Relaxed structures: amorphous Fe80P14C6

A learned potential made each cell by melting and quenching, and DFT then relaxed it at 0 K.

A cell of the glass, with its volume free (6 C, 80 Fe and 14 P atoms), relaxed in r2SCAN:
100
Lattice="10.515 0 0 0 10.515 0 0 0 10.515" pbc="T T T"
Fe 10.196 5.885 0.036
Fe 8.408 1.7 0.34
Fe 0.977 9.342 0.652
Fe 8.681 9.889 0.701
Fe 4.21 1.549 0.915
Fe 3.545 5.666 0.935
Fe 6.563 5.78 1.107
Fe 6.289 8.496 1.147
Fe 6.153 3.027 1.237
Fe 8.727 7.508 1.233
P 10.054 3.438 1.271
Fe 0.006 1.061 1.569
Fe 1.487 4.676 1.739
Fe 3.286 8.163 1.701
Fe 1.997 2.292 1.846
P 3.828 3.558 1.921
Fe 0.815 7.054 1.874
P 4.754 10.196 1.884
Fe 6.74 0.717 2.201
Fe 2.474 10.475 2.211
C 8.717 0.551 2.272
Fe 9.368 5.247 2.436
P 5.003 6.85 2.45
Fe 8.421 2.593 2.598
Fe 10.167 9.456 2.692
P 7.278 4.464 2.905
Fe 7.166 6.835 3.15
Fe 7.839 9.254 3.259
Fe 0.263 2.962 3.383
Fe 5.067 4.737 3.434
Fe 2.944 6.422 3.49
Fe 5.277 8.858 3.588
Fe 1.653 8.672 3.696
Fe 9.576 7.185 3.752
Fe 2.821 3.578 3.962
Fe 0.815 5.268 4.097
Fe 1.026 0.644 4.175
Fe 9.034 0.954 4.227
Fe 6.353 0.63 4.613
P 4.78 2.296 4.599
Fe 6.978 2.965 4.661
Fe 3.631 0.267 4.844
Fe 5.221 6.693 5.001
Fe 9.292 3.866 5.103
Fe 9.893 9.098 5.145
Fe 7.299 5.342 5.156
Fe 7.573 7.788 5.293
Fe 3.485 8.285 5.27
Fe 1.164 2.805 5.551
Fe 1.275 7.215 5.595
Fe 5.115 4.142 5.845
Fe 2.905 5.384 5.785
Fe 5.804 9.238 5.934
C 1.899 1.002 5.96
P 7.943 10.17 5.997
Fe 9.632 6.548 6.113
Fe 1.655 9.602 6.183
Fe 3.36 2.287 6.382
P 0.544 4.901 6.383
Fe 8.093 1.872 6.592
Fe 10.253 0.496 6.658
C 4.838 7.8 6.66
Fe 5.667 1.276 6.883
C 3.63 4.242 7.096
P 7.795 6.227 7.228
Fe 10.188 2.852 7.287
P 0.045 8.376 7.31
Fe 3.8 9.957 7.304
Fe 7.178 3.979 7.42
Fe 5.483 6.051 7.488
Fe 8.255 8.465 7.535
Fe 3.198 7.439 7.556
Fe 1.911 3.852 7.89
Fe 1.769 1.361 8.001
Fe 1.051 6.421 8.097
Fe 4.756 3.302 8.164
Fe 9.471 4.971 8.345
Fe 8.004 0.202 8.466
Fe 5.59 8.856 8.464
Fe 1.684 9.43 8.705
P 8.751 2.612 8.812
Fe 3.522 5.459 8.766
Fe 4.105 1.121 8.958
C 3.557 8.552 8.989
Fe 6.62 2.192 9.209
Fe 10.293 0.553 9.437
Fe 7.443 6.479 9.467
Fe 9.989 8.273 9.566
P 7.591 8.728 9.691
Fe 5.672 4.633 9.798
Fe 0.48 2.924 9.85
P 1.635 5.079 9.905
C 4.956 2.685 10.023
Fe 4.819 7.162 10.035
Fe 2.195 7.391 10.093
Fe 3.028 3.295 10.174
Fe 6.196 0.093 10.341
P 2.035 0.955 10.39
Fe 3.703 9.705 10.405
Fe 8.152 4.222 10.45

A cell of the glass, with its volume free (6 C, 80 Fe and 14 P atoms), relaxed in r2SCAN:
100
Lattice="10.491 0 0 0 10.491 0 0 0 10.491" pbc="T T T"
Fe 8.775 6.104 0.232
Fe 4.432 8.551 0.341
P 4.513 0.572 0.365
Fe 0.319 9.823 0.355
Fe 6.533 10.11 0.644
P 6.144 3.899 0.694
Fe 2.293 4.246 0.671
P 2.105 8.474 0.855
Fe 4.236 2.685 1.075
Fe 8.599 8.864 1.067
Fe 8.583 0.871 1.21
Fe 4.464 5.307 1.321
Fe 0.279 2.115 1.372
Fe 8.335 3.632 1.417
Fe 6.445 7.757 1.387
Fe 2.67 0.15 1.624
Fe 0.288 5.018 1.627
C 8.312 7.038 1.865
Fe 2.452 6.536 2.008
Fe 10.441 7.592 1.967
Fe 6.232 1.646 2.113
Fe 6.982 5.564 2.155
C 3.582 3.9 2.459
Fe 4.82 9.863 2.535
P 7.282 10.064 2.813
Fe 9.803 10.069 2.917
Fe 1.769 3.402 2.965
Fe 5.532 3.883 3.042
Fe 5.006 6.827 3.034
P 9.836 3.581 3.135
Fe 1.555 9.025 3.113
Fe 9.18 5.898 3.243
P 1.416 1.004 3.303
Fe 8.404 1.627 3.476
Fe 7.932 7.978 3.451
Fe 3.927 2.077 3.636
C 6.579 2.501 3.958
P 3.392 7.989 3.959
Fe 3.578 5.078 4.123
Fe 1.316 6.448 4.109
Fe 7.861 4.085 4.164
Fe 5.871 0.669 4.525
Fe 10.064 8.196 4.545
Fe 5.698 8.697 4.463
Fe 3.23 10.348 4.52
Fe 6.286 5.773 4.804
Fe 8.123 9.851 5.028
P 1.471 4.238 5.102
Fe 0.37 0.018 5.156
Fe 9.911 2.682 5.265
Fe 1.972 2.079 5.354
Fe 9.95 5.344 5.436
Fe 5.59 3.422 5.467
Fe 7.62 2.091 5.705
Fe 8.174 6.985 5.726
Fe 1.981 8.552 5.697
Fe 4.226 6.862 5.843
Fe 4.14 1.531 6.233
Fe 3.353 3.917 6.502
Fe 1.857 5.881 6.512
C 6.367 6.646 6.61
P 0.23 7.423 6.571
Fe 8.037 4.456 6.671
Fe 6.57 8.621 6.681
Fe 4.272 9.534 6.803
Fe 8.98 0.262 6.981
P 0.343 1.495 6.966
Fe 2.172 0.141 7.067
Fe 6.395 0.709 7.171
Fe 0.366 3.788 7.219
Fe 5.68 5.026 7.391
Fe 8.913 8.463 7.492
P 6.256 2.923 7.728
Fe 8.674 2.462 7.906
P 3.7 5.746 7.879
Fe 2.496 7.755 7.964
C 7.467 9.714 7.968
Fe 2.222 2.429 8.097
Fe 10.035 5.928 8.239
Fe 7.641 6.408 8.154
Fe 5.165 7.405 8.221
Fe 0.542 9.267 8.272
Fe 4.34 1.544 8.704
Fe 1.922 4.872 8.825
C 3.986 8.763 8.758
Fe 5.563 9.905 8.971
Fe 0.21 1.117 9.214
Fe 7.579 4.206 9.315
Fe 8.396 0.089 9.405
Fe 4.408 3.947 9.393
Fe 2.721 10.063 9.406
Fe 7.216 8.271 9.516
P 9.601 8.052 9.656
Fe 0 3.974 9.836
Fe 6.591 1.895 9.965
Fe 5.996 6.054 10.044
P 8.956 2.341 10.127
Fe 3.354 6.556 10.075
Fe 0.878 6.552 10.324
Fe 2.271 1.834 10.41

A cell of the glass, with its volume free (6 C, 80 Fe and 14 P atoms), relaxed in r2SCAN:
100
Lattice="10.4827 0 0 0 10.4827 0 0 0 10.4827" pbc="T T T"
Fe 5.544 1.954 0.191
Fe 7.779 3.774 0.345
Fe 0.863 9.659 0.701
Fe 8.894 10.03 0.654
Fe 2.235 5.293 0.821
Fe 6.645 6.168 0.754
C 3.612 6.868 0.766
P 8.784 7.577 0.947
Fe 10.248 4.462 0.988
Fe 9.92 1.902 1.064
Fe 3.587 3.183 1.168
Fe 0.528 6.942 1.224
Fe 3.006 8.737 1.185
Fe 4.899 10.123 1.245
C 4.07 1.359 1.263
Fe 6.979 8.853 1.434
Fe 7.426 1.509 1.659
P 1.361 3.029 1.852
Fe 6.098 3.929 2.239
Fe 5.004 7.583 2.21
Fe 2.498 0.715 2.283
Fe 8.585 5.718 2.284
P 10.246 0.031 2.479
P 8.603 3.394 2.647
C 6.393 5.89 2.651
Fe 2.82 6.801 2.791
Fe 5.188 1.498 2.892
P 3.577 4.589 2.88
Fe 9.366 8.344 2.97
Fe 1.437 8.933 3.038
P 5.945 9.452 3.333
Fe 0.183 4.447 3.445
Fe 8.009 10.346 3.364
Fe 7.111 7.407 3.602
Fe 0.605 6.738 3.714
Fe 3.701 9.556 3.663
Fe 10.408 1.902 3.798
Fe 2.47 2.768 3.757
Fe 5.057 5.826 4.06
Fe 7.249 2.297 4.158
Fe 7.316 4.836 4.234
Fe 4.891 3.511 4.565
Fe 10.358 9.923 4.669
P 4.01 1.344 4.849
Fe 2.444 5.171 4.788
Fe 8.957 6.509 4.8
Fe 2.02 0.419 4.861
Fe 6.081 0.271 5.187
Fe 5.212 8.219 5.172
Fe 2.183 7.973 5.252
P 1.015 3.436 5.378
Fe 9.261 3.548 5.428
Fe 8.616 0.854 5.474
Fe 7.93 8.821 5.463
P 3.795 6.595 5.766
P 10.422 7.933 5.756
C 8.356 5.272 6.097
C 7.129 1.94 6.163
Fe 0.272 5.548 6.221
Fe 6.683 6.504 6.175
Fe 2.985 2.988 6.328
Fe 0.365 1.407 6.397
Fe 6.946 3.879 6.373
Fe 4.096 9.979 6.516
Fe 5.181 2.142 6.62
Fe 1.566 9.692 6.811
Fe 4.796 4.745 6.989
Fe 9.591 9.699 7.096
Fe 7.044 0.464 7.428
Fe 8.777 2.215 7.508
Fe 2.519 5.514 7.507
Fe 8.823 7.074 7.456
Fe 6.291 8.666 7.614
Fe 0.831 3.431 7.732
Fe 1.019 7.514 7.737
Fe 4.325 7.303 7.801
Fe 2.511 1.187 7.907
Fe 8.8 4.665 7.883
Fe 4.957 0.916 8.577
Fe 6.443 3.075 8.565
Fe 6.504 5.856 8.636
Fe 3.688 3.231 8.787
P 8.444 9.957 8.911
Fe 3.81 9.4 9.019
P 1.582 9.586 9.045
Fe 0.08 0.924 9.06
Fe 0.534 5.562 9.143
C 2.309 4.623 9.288
P 9.686 3.263 9.491
Fe 10.083 8.235 9.51
Fe 7.55 7.961 9.595
Fe 4.008 5.615 9.692
Fe 2.331 7.423 9.73
Fe 8.055 1.57 9.754
Fe 6.403 10.138 9.943
Fe 8.841 5.868 9.977
Fe 1.427 3.037 10.077
Fe 5.132 7.814 10.165
Fe 2.781 0.912 10.305
P 5.507 4.19 10.425
